Relaxed structures from a DFT study of Hf(OEt)4 adsorbed on bare W(110)

They can include metastable forms and reference structures, such as a clean host or a free molecule. Learned potentials proposed many of the starting structures, and made any amorphous part.

A slab (C8H20HfO4W84), relaxed in r2SCAN+rVV10 with the first 42 atoms held:
117
Lattice="12.9382 0 0 -5.9863 11.47 0 0 0 31" pbc="T T F"
W 3.862 0.273 5
W 11.586 0.819 5
W 6.373 1.365 5
W 1.159 1.912 5
W 8.883 2.458 5
W 3.669 3.004 5
W -1.545 3.55 5
W 6.179 4.096 5
W 0.966 4.643 5
W 8.69 5.189 5
W 3.476 5.735 5
W -1.738 6.281 5
W 5.986 6.827 5
W 0.772 7.374 5
W 8.497 7.92 5
W 3.283 8.466 5
W -1.931 9.012 5
W 5.793 9.558 5
W 0.579 10.104 5
W -4.635 10.651 5
W 3.09 11.197 5
W 0 0 7.235
W 7.724 0.546 7.235
W 2.51 1.092 7.235
W 10.235 1.639 7.235
W 5.021 2.185 7.235
W -0.193 2.731 7.235
W 7.531 3.277 7.235
W 2.317 3.823 7.235
W 10.042 4.37 7.235
W 4.828 4.916 7.235
W -0.386 5.462 7.235
W 7.338 6.008 7.235
W 2.124 6.554 7.235
W -3.09 7.101 7.235
W 4.635 7.647 7.235
W -0.579 8.193 7.235
W 7.145 8.739 7.235
W 1.931 9.285 7.235
W -3.283 9.832 7.235
W 4.441 10.378 7.235
W -0.772 10.924 7.235
W -4.613 10.637 9.432
W 3.865 0.275 9.47
W 11.577 0.826 9.487
W 6.367 1.364 9.469
W 1.163 1.906 9.466
W 8.874 2.464 9.456
W 3.667 3.007 9.473
W -1.554 3.534 9.483
W 6.175 4.099 9.472
W 0.951 4.624 9.488
W 8.688 5.193 9.47
W 3.472 5.737 9.47
W -1.733 6.28 9.47
W 5.983 6.829 9.473
W 0.777 7.37 9.469
W 8.498 7.916 9.47
W 3.293 8.487 9.487
W -1.922 9.007 9.47
W 5.8 9.559 9.466
W 0.583 10.101 9.471
W 3.101 11.213 9.486
W 7.681 0.548 11.604
W 2.526 1.092 11.637
W 5.006 2.193 11.639
W 7.499 3.298 11.605
W 2.332 3.819 11.63
W 10.021 4.404 11.603
W -0.393 5.471 11.634
W 7.326 6.017 11.641
W 2.13 6.552 11.63
W -3.086 7.105 11.639
W 4.646 7.636 11.63
W -0.582 8.195 11.635
W 7.155 8.725 11.637
W 1.916 9.285 11.632
W -3.288 9.835 11.615
W -0.776 10.919 11.641
W -5.923 11.43 11.571
W 10.171 1.678 11.726
W 4.818 4.922 11.65
W -0.159 2.72 11.817
W 4.466 10.35 11.812
O 10.126 1.675 13.808
O -0.216 2.582 13.906
O 4.546 10.469 13.915
Hf 11.92 0.624 14.048
H -0.194 5.293 14.309
H 4.73 8.458 14.346
H 8.366 0.78 14.393
H 8.39 2.556 14.438
H 1.541 3.514 14.448
H 2.291 9.035 14.378
C 8.98 1.657 14.655
C 4.371 9.38 14.831
C 0.537 3.337 14.863
H -3.671 10.434 14.974
C -0.149 4.639 15.191
H 8.096 9.129 15.183
C 2.928 9.242 15.246
H -1.171 4.471 15.537
O 12.852 0.015 15.613
H 5.016 9.569 15.697
C -4.26 9.887 15.714
H 2.564 10.15 15.73
H 0.647 2.713 15.757
H 2.817 8.404 15.939
H 0.407 5.175 15.963
C 9.398 1.612 16.108
H 9.969 0.706 16.332
H 10.01 2.48 16.36
H -3.575 9.381 16.399
C -5.17 10.831 16.472
H 8.516 1.616 16.75
H 1.407 0.119 17
H 7.194 10.282 17.229

A slab (C8H20HfO4W84), relaxed in r2SCAN+rVV10 with the first 42 atoms held:
117
Lattice="12.9382 0 0 -5.9863 11.47 0 0 0 31" pbc="T T F"
W 3.862 0.273 5
W 11.586 0.819 5
W 6.373 1.365 5
W 1.159 1.912 5
W 8.883 2.458 5
W 3.669 3.004 5
W -1.545 3.55 5
W 6.179 4.096 5
W 0.966 4.643 5
W 8.69 5.189 5
W 3.476 5.735 5
W -1.738 6.281 5
W 5.986 6.827 5
W 0.772 7.374 5
W 8.497 7.92 5
W 3.283 8.466 5
W -1.931 9.012 5
W 5.793 9.558 5
W 0.579 10.104 5
W -4.635 10.651 5
W 3.09 11.197 5
W 0 0 7.235
W 7.724 0.546 7.235
W 2.51 1.092 7.235
W 10.235 1.639 7.235
W 5.021 2.185 7.235
W -0.193 2.731 7.235
W 7.531 3.277 7.235
W 2.317 3.823 7.235
W 10.042 4.37 7.235
W 4.828 4.916 7.235
W -0.386 5.462 7.235
W 7.338 6.008 7.235
W 2.124 6.554 7.235
W -3.09 7.101 7.235
W 4.635 7.647 7.235
W -0.579 8.193 7.235
W 7.145 8.739 7.235
W 1.931 9.285 7.235
W -3.283 9.832 7.235
W 4.441 10.378 7.235
W -0.772 10.924 7.235
W 3.884 0.262 9.432
W 11.598 0.835 9.483
W 6.377 1.368 9.472
W 1.148 1.918 9.489
W 8.879 2.456 9.469
W 3.672 2.998 9.467
W -1.555 3.556 9.459
W 6.176 4.097 9.473
W 0.959 4.626 9.486
W 8.685 5.191 9.471
W 3.463 5.716 9.486
W -1.74 6.287 9.468
W 5.983 6.829 9.47
W 0.777 7.373 9.469
W 8.494 7.921 9.473
W 3.288 8.463 9.469
W -1.93 9.01 9.469
W 5.804 9.578 9.488
W 0.589 10.1 9.47
W -4.628 10.652 9.465
W 3.093 11.193 9.471
W 7.724 0.538 11.642
W 2.575 1.059 11.574
W 10.198 1.637 11.609
W 5.038 2.186 11.639
W 7.519 3.282 11.638
W 10.014 4.387 11.606
W 4.841 4.914 11.625
W -0.403 5.496 11.604
W 7.329 6.011 11.645
W 2.115 6.566 11.629
W -3.101 7.112 11.632
W 4.632 7.644 11.634
W -0.574 8.199 11.637
W 7.153 8.729 11.633
W 1.931 9.285 11.639
W -3.271 9.822 11.63
W 4.424 10.376 11.63
W -0.775 10.929 11.616
W -0.26 2.771 11.727
W 2.342 3.815 11.82
W -5.966 11.444 11.809
O -0.277 2.764 13.838
O 0.095 0.094 13.89
O 2.236 3.684 13.899
Hf 1.513 1.673 14.049
H 10.783 1.966 14.198
H -2.324 4.503 14.204
H 7.169 8.811 14.224
H 0.891 5.134 14.483
H 2.601 5.592 14.551
H 5.404 10.533 14.57
C 11.529 2.608 14.699
C 1.894 4.778 14.756
C 6.436 10.74 14.887
H 4.944 0.299 15.148
C -2.003 3.937 15.088
C 7.205 9.462 15.109
H -2.059 10.33 15.06
H -4.685 9.671 15.332
O 2.388 1.001 15.621
H -1.08 2.067 15.596
H -1.276 4.552 15.623
H 10.06 3.786 15.723
C -1.633 11.069 15.744
H 6.397 11.32 15.816
H 6.767 8.898 15.936
C 1.955 4.358 16.207
H 1.216 3.582 16.431
H -0.967 10.554 16.44
C 3.258 0.33 16.494
H 2.942 3.969 16.458
H 1.742 5.217 16.847
H -3.313 11.094 17.099
H 3.694 1.063 17.185

A slab (C8H20HfO4W84), relaxed in r2SCAN+rVV10 with the first 42 atoms held:
117
Lattice="12.9382 0 0 -5.9863 11.47 0 0 0 31" pbc="T T F"
W 3.862 0.273 5
W 11.586 0.819 5
W 6.373 1.365 5
W 1.159 1.912 5
W 8.883 2.458 5
W 3.669 3.004 5
W -1.545 3.55 5
W 6.179 4.096 5
W 0.966 4.643 5
W 8.69 5.189 5
W 3.476 5.735 5
W -1.738 6.281 5
W 5.986 6.827 5
W 0.772 7.374 5
W 8.497 7.92 5
W 3.283 8.466 5
W -1.931 9.012 5
W 5.793 9.558 5
W 0.579 10.104 5
W -4.635 10.651 5
W 3.09 11.197 5
W 0 0 7.235
W 7.724 0.546 7.235
W 2.51 1.092 7.235
W 10.235 1.639 7.235
W 5.021 2.185 7.235
W -0.193 2.731 7.235
W 7.531 3.277 7.235
W 2.317 3.823 7.235
W 10.042 4.37 7.235
W 4.828 4.916 7.235
W -0.386 5.462 7.235
W 7.338 6.008 7.235
W 2.124 6.554 7.235
W -3.09 7.101 7.235
W 4.635 7.647 7.235
W -0.579 8.193 7.235
W 7.145 8.739 7.235
W 1.931 9.285 7.235
W -3.283 9.832 7.235
W 4.441 10.378 7.235
W -0.772 10.924 7.235
W 6.202 4.084 9.432
W 3.859 0.275 9.473
W 11.591 0.816 9.469
W 6.372 1.362 9.471
W 1.169 1.932 9.486
W 8.892 2.452 9.47
W 3.676 3.003 9.465
W -1.542 3.547 9.47
W 0.978 4.658 9.485
W 8.693 5.19 9.47
W 3.465 5.741 9.488
W -1.742 6.282 9.47
W 5.988 6.821 9.468
W 0.762 7.379 9.458
W 8.493 7.923 9.474
W 3.273 8.449 9.483
W -1.936 9.015 9.472
W 5.78 9.54 9.486
W 0.578 10.11 9.469
W -4.638 10.654 9.469
W 3.094 11.196 9.47
W 0 0 11.633
W 7.729 0.551 11.641
W 2.517 1.083 11.623
W 10.233 1.641 11.638
W 5.028 2.168 11.638
W -0.207 2.735 11.63
W 7.527 3.278 11.616
W 10.039 4.364 11.639
W 4.89 4.872 11.575
W -0.425 5.466 11.605
W 7.355 6.003 11.636
W -3.103 7.108 11.64
W -0.611 8.21 11.606
W 7.157 8.737 11.629
W 1.913 9.321 11.606
W -3.292 9.837 11.649
W 4.432 10.394 11.625
W -0.786 10.931 11.637
W 2.067 6.599 11.73
W 2.334 3.809 11.814
W 4.669 7.63 11.809
O 2.058 6.624 13.827
O 2.397 3.938 13.886
O 4.621 7.513 13.915
Hf 3.84 5.516 14.048
H 0.548 7.915 14.328
H 6.024 8.966 14.294
H 0.759 2.797 14.366
H 2.192 8.566 14.499
H 0.605 4.526 14.721
H 6.531 7.314 14.692
C 1.566 7.676 14.659
C 5.69 8.018 14.736
C 1.294 3.672 14.76
H 7.506 4.782 15.014
O 4.88 4.906 15.54
H 5.829 3.119 15.837
C 7.229 4.739 16.071
C 1.57 7.253 16.111
H 2.469 2.546 16.165
C 1.79 3.4 16.162
C 5.845 4.144 16.227
C 5.221 8.238 16.155
H 4.377 8.929 16.179
H 0.907 6.401 16.269
H 2.576 6.982 16.446
H 7.266 5.75 16.483
H 7.968 4.127 16.593
H 2.323 4.26 16.574
H 4.932 7.294 16.622
H 1.225 8.078 16.738
H 6.034 8.671 16.742
H 0.944 3.176 16.815
H 5.564 4.1 17.287

A slab (C8H20HfO4W84), relaxed in r2SCAN+rVV10 with the first 42 atoms held:
117
Lattice="12.9382 0 0 -5.9863 11.47 0 0 0 31" pbc="T T F"
W 3.862 0.273 5
W 11.586 0.819 5
W 6.373 1.365 5
W 1.159 1.912 5
W 8.883 2.458 5
W 3.669 3.004 5
W -1.545 3.55 5
W 6.179 4.096 5
W 0.966 4.643 5
W 8.69 5.189 5
W 3.476 5.735 5
W -1.738 6.281 5
W 5.986 6.827 5
W 0.772 7.374 5
W 8.497 7.92 5
W 3.283 8.466 5
W -1.931 9.012 5
W 5.793 9.558 5
W 0.579 10.104 5
W -4.635 10.651 5
W 3.09 11.197 5
W 0 0 7.235
W 7.724 0.546 7.235
W 2.51 1.092 7.235
W 10.235 1.639 7.235
W 5.021 2.185 7.235
W -0.193 2.731 7.235
W 7.531 3.277 7.235
W 2.317 3.823 7.235
W 10.042 4.37 7.235
W 4.828 4.916 7.235
W -0.386 5.462 7.235
W 7.338 6.008 7.235
W 2.124 6.554 7.235
W -3.09 7.101 7.235
W 4.635 7.647 7.235
W -0.579 8.193 7.235
W 7.145 8.739 7.235
W 1.931 9.285 7.235
W -3.283 9.832 7.235
W 4.441 10.378 7.235
W -0.772 10.924 7.235
W 3.87 0.29 9.485
W 11.59 0.814 9.468
W 6.375 1.368 9.47
W 1.173 1.927 9.488
W 8.888 2.46 9.463
W 3.661 2.991 9.495
W -1.542 3.55 9.467
W 6.168 4.084 9.479
W 0.966 4.644 9.468
W 8.687 5.191 9.469
W 3.47 5.717 9.48
W -1.74 6.281 9.471
W 5.985 6.825 9.465
W 0.771 7.378 9.463
W 8.493 7.918 9.47
W 3.286 8.465 9.467
W -1.937 9.014 9.467
W 5.793 9.555 9.471
W 0.577 10.107 9.466
W -4.628 10.662 9.474
W 3.09 11.195 9.473
W 7.753 0.528 11.613
W 10.241 1.632 11.628
W -0.23 2.732 11.603
W 7.576 3.284 11.612
W 10.043 4.379 11.64
W 4.825 4.921 11.615
W -0.415 5.482 11.612
W 7.339 6.006 11.638
W 2.108 6.598 11.605
W -3.099 7.094 11.644
W 4.629 7.643 11.639
W -0.585 8.193 11.629
W 7.137 8.731 11.629
W 1.939 9.287 11.638
W -3.278 9.806 11.62
W 4.441 10.37 11.646
W -0.75 10.893 11.604
W 6.926 11.461 11.619
W 2.504 1.074 11.744
W 5.083 2.162 11.758
W 2.263 3.886 11.773
O 5.378 2.166 13.921
O 2.062 4.061 13.904
O 2.4 0.952 13.962
H 7.274 2.99 14.042
H 0.55 5.428 14.139
H 7.444 0.479 14.29
Hf 3.439 2.618 14.278
H -3.439 9.727 14.296
H -5.324 11.375 14.296
H -0.345 3.12 14.623
C 6.567 2.416 14.671
C 1.601 0.127 14.823
C 1.106 4.706 14.755
C 7.19 1.127 15.138
C -3.65 10.334 15.186
C 0.177 3.701 15.391
H 6.307 3.065 15.516
H 1.667 5.274 15.505
H 1.354 0.712 15.716
H 8.111 1.332 15.687
H -2.699 10.559 15.674
H 6.502 0.573 15.78
H -4.261 9.724 15.855
H 0.726 3.017 16.043
H -0.578 4.217 15.988
O 3.528 2.82 16.19
C 3.586 2.901 17.59
H 2.852 0.903 17.936
H 4.616 1.026 17.85
H 4.441 3.525 17.875
H 2.681 3.402 17.955
C 3.71 1.522 18.206
H 3.758 1.589 19.294

The free adsorbate (C8H20HfO4), relaxed in r2SCAN+rVV10:
33
C8H20HfO4
Hf 0.515 0.246 -0.197
C 1.78 -2.556 2.052
C 1.907 -1.094 2.435
O 1.349 -0.259 1.461
H 0.729 -2.831 1.94
H 2.284 -2.745 1.102
H 2.226 -3.198 2.815
H 1.402 -0.909 3.392
H 2.963 -0.83 2.571
C -2.343 0.759 2.306
C -2.406 1.254 0.874
O -1.239 0.932 0.171
H -1.493 1.204 2.826
H -2.227 -0.326 2.328
H -3.256 1.019 2.846
H -2.545 2.341 0.854
H -3.265 0.808 0.358
C -1.702 -2.47 -1.776
C -0.208 -2.375 -2.019
O 0.356 -1.31 -1.311
H -1.905 -2.628 -0.715
H -2.197 -1.548 -2.085
H -2.134 -3.301 -2.337
H -0.006 -2.24 -3.089
H 0.285 -3.306 -1.712
C 0.821 3.678 -2.011
C 1.977 2.719 -1.796
O 1.572 1.581 -1.092
H 0.027 3.195 -2.585
H 0.405 3.994 -1.053
H 1.15 4.566 -2.556
H 2.397 2.412 -2.762
H 2.78 3.217 -1.238

A slab (C8H20HfO4W84), relaxed in rev-vdW-DF2 with the first 42 atoms held:
117
Lattice="12.9809 0 0 -6.0061 11.5079 0 0 0 31.1023" pbc="T T F"
W 3.875 0.274 5.016
W 11.624 0.822 5.016
W 6.394 1.369 5.016
W 1.163 1.918 5.016
W 8.912 2.466 5.016
W 3.681 3.014 5.016
W -1.55 3.562 5.016
W 6.199 4.109 5.016
W 0.969 4.658 5.016
W 8.719 5.206 5.016
W 3.487 5.754 5.016
W -1.744 6.302 5.016
W 6.006 6.849 5.016
W 0.774 7.398 5.016
W 8.525 7.946 5.016
W 3.294 8.494 5.016
W -1.937 9.042 5.016
W 5.812 9.589 5.016
W 0.581 10.137 5.016
W -4.65 10.686 5.016
W 3.1 11.234 5.016
W 0 0 7.259
W 7.75 0.548 7.259
W 2.518 1.096 7.259
W 10.269 1.644 7.259
W 5.038 2.192 7.259
W -0.194 2.74 7.259
W 7.556 3.288 7.259
W 2.325 3.836 7.259
W 10.075 4.384 7.259
W 4.844 4.932 7.259
W -0.387 5.48 7.259
W 7.362 6.028 7.259
W 2.131 6.576 7.259
W -3.1 7.124 7.259
W 4.65 7.672 7.259
W -0.581 8.22 7.259
W 7.169 8.768 7.259
W 1.937 9.316 7.259
W -3.294 9.864 7.259
W 4.456 10.412 7.259
W -0.775 10.96 7.259
W 3.878 0.277 9.499
W 11.615 0.829 9.518
W 6.389 1.368 9.498
W 1.165 1.913 9.497
W 8.904 2.472 9.487
W 3.678 3.017 9.502
W -1.558 3.544 9.515
W 6.197 4.112 9.501
W 0.954 4.638 9.517
W 8.717 5.21 9.501
W 3.483 5.757 9.499
W -1.739 6.3 9.5
W 6.003 6.852 9.502
W 0.781 7.395 9.499
W 8.524 7.942 9.5
W 3.304 8.517 9.517
W -1.928 9.036 9.5
W 5.818 9.591 9.497
W 0.585 10.134 9.5
W -4.628 10.672 9.461
W 3.113 11.25 9.516
W 7.702 0.551 11.639
W 7.524 3.309 11.644
W 10.051 4.422 11.641
W -3.297 9.866 11.65
W -5.942 11.468 11.608
W 2.538 1.093 11.673
W 5.024 2.201 11.674
W 2.343 3.831 11.664
W 4.836 4.937 11.684
W -0.396 5.49 11.665
W 7.351 6.036 11.677
W 2.137 6.573 11.664
W -3.097 7.13 11.675
W 4.664 7.661 11.665
W -0.584 8.222 11.672
W 7.182 8.752 11.673
W 1.92 9.318 11.665
W -0.779 10.955 11.675
W 10.202 1.685 11.764
W -0.16 2.726 11.845
W 4.481 10.388 11.842
O 10.157 1.697 13.854
O -0.194 2.592 13.947
O 4.572 10.496 13.956
Hf 11.954 0.631 14.09
H 8.439 2.668 14.438
H 1.589 3.526 14.438
H -0.19 5.296 14.388
H 4.695 8.466 14.372
H 8.375 0.883 14.523
H 2.267 9.141 14.463
C 9.016 1.767 14.719
C 0.595 3.337 14.893
C 4.379 9.404 14.876
H -3.96 9.949 14.99
C -0.083 4.636 15.27
C 2.937 9.313 15.325
H 2.63 0.076 15.38
O 12.918 0.023 15.647
H -1.087 4.458 15.684
H 5.056 9.565 15.733
H 0.745 2.693 15.777
H 2.615 10.235 15.832
C -3.804 10.666 15.811
H 0.522 5.177 16.014
H 2.811 8.467 16.017
C 9.447 1.825 16.172
H 10.077 2.708 16.358
H 10.01 0.924 16.466
H -3.075 10.237 16.515
C -5.115 10.962 16.52
H 8.56 1.893 16.82
H 7.444 10.033 16.948
H 1.056 0.153 17.361

A slab (C8H20HfO4W84), relaxed in vdW-DF2 with the first 42 atoms held:
117
Lattice="13.2824 0 0 -6.1456 11.7751 0 0 0 31.8246" pbc="T T F"
W 3.965 0.28 5.133
W 11.894 0.841 5.133
W 6.543 1.401 5.133
W 1.19 1.963 5.133
W 9.119 2.523 5.133
W 3.767 3.084 5.133
W -1.586 3.644 5.133
W 6.343 4.205 5.133
W 0.992 4.766 5.133
W 8.921 5.327 5.133
W 3.568 5.888 5.133
W -1.784 6.448 5.133
W 6.145 7.009 5.133
W 0.792 7.57 5.133
W 8.723 8.131 5.133
W 3.37 8.691 5.133
W -1.982 9.252 5.133
W 5.947 9.812 5.133
W 0.594 10.373 5.133
W -4.758 10.934 5.133
W 3.172 11.495 5.133
W 0 0 7.427
W 7.929 0.56 7.427
W 2.577 1.121 7.427
W 10.507 1.683 7.427
W 5.155 2.243 7.427
W -0.198 2.804 7.427
W 7.731 3.364 7.427
W 2.379 3.925 7.427
W 10.309 4.486 7.427
W 4.956 5.047 7.427
W -0.396 5.607 7.427
W 7.533 6.168 7.427
W 2.181 6.728 7.427
W -3.172 7.29 7.427
W 4.758 7.85 7.427
W -0.594 8.411 7.427
W 7.335 8.972 7.427
W 1.982 9.532 7.427
W -3.37 10.094 7.427
W 4.559 10.654 7.427
W -0.792 11.215 7.427
W 3.968 0.282 9.722
W 6.537 1.4 9.72
W 1.189 1.955 9.725
W 9.111 2.529 9.712
W 3.764 3.087 9.724
W -1.595 3.623 9.743
W 6.34 4.208 9.724
W 0.975 4.744 9.741
W 8.921 5.331 9.723
W 3.564 5.891 9.722
W -1.778 6.447 9.723
W 6.142 7.011 9.725
W 0.8 7.566 9.722
W 8.723 8.127 9.722
W 3.382 8.716 9.741
W -1.972 9.245 9.724
W 5.953 9.817 9.725
W 0.598 10.368 9.723
W -4.736 10.92 9.683
W 3.188 11.512 9.744
W 11.883 0.849 9.756
W 7.879 0.565 11.909
W 2.598 1.113 11.941
W 5.142 2.252 11.948
W 7.694 3.388 11.917
W 2.4 3.918 11.934
W 10.282 4.525 11.913
W -0.407 5.619 11.935
W 2.186 6.727 11.939
W -3.167 7.296 11.95
W 4.774 7.837 11.935
W -0.598 8.413 11.948
W 7.353 8.957 11.942
W 1.964 9.535 11.936
W -3.374 10.095 11.923
W -0.797 11.207 11.949
W -6.082 11.736 11.902
W 4.948 5.051 11.958
W 7.52 6.175 11.95
W 10.426 1.732 12.056
W -0.15 2.799 12.137
W 4.585 10.612 12.135
O 10.406 1.736 14.21
O -0.182 2.627 14.306
O 4.713 10.738 14.314
Hf 12.231 0.647 14.457
H 8.721 2.775 14.814
H 1.574 3.613 14.843
H 4.692 8.709 14.796
H -0.289 5.308 14.946
H 8.622 1.014 15.001
H 2.336 9.589 15.05
C 9.277 1.885 15.123
C 0.61 3.359 15.298
C 4.495 9.667 15.29
H -4.007 10.277 15.443
C -0.118 4.613 15.774
C 3.075 9.709 15.848
H 2.657 0.136 15.879
O 13.221 0.027 16.03
H 0.796 2.673 16.131
H 5.235 9.796 16.087
H -1.085 4.363 16.215
C -3.905 10.98 16.272
H 2.88 10.655 16.359
H 0.487 5.128 16.527
C 9.751 2.02 16.57
H 2.936 8.894 16.564
H 10.394 2.895 16.689
H 10.302 1.134 16.9
C -5.26 11.23 16.942
H -3.2 10.563 16.997
H 8.885 2.138 17.226
H 7.608 10.289 17.324
H 0.997 0.139 17.791
